Relaxed surfaces of ScSbS3 (P21/m)

Miller indices refer to the conventional cell with roughly a = 6.8 Å, b = 3.8 Å, c = 9.9 Å, beta = 90.4°. A slab's termination, or an adsorbate's site, needn't be the most stable one. Unless it was free, the lattice is the bulk crystal's, which may come from another functional.

A (001) slab (12 S, 4 Sb and 4 Sc atoms), relaxed in r2SCAN+rVV10:
20
Lattice="3.7453 0 0 0 6.8138 0 0 0 30.1356" pbc="T T F"
S 2.809 4.099 7.432
S 0.936 0.671 7.502
Sb 0.936 2.877 8.684
Sc 2.809 6.368 8.885
S 0.936 5.364 10.391
S 2.809 1.452 10.621
Sc 0.936 0.449 12.13
Sb 2.809 3.938 12.318
S 2.809 6.142 13.509
S 0.936 2.717 13.57
S 0.936 0.58 16.627
S 2.809 4.006 16.566
Sb 0.936 2.784 17.817
Sc 2.809 6.274 18.005
S 0.936 5.27 19.514
S 2.809 1.359 19.745
Sc 0.936 0.355 21.251
Sb 2.809 3.846 21.452
S 2.809 6.052 22.633
S 0.936 2.624 22.703
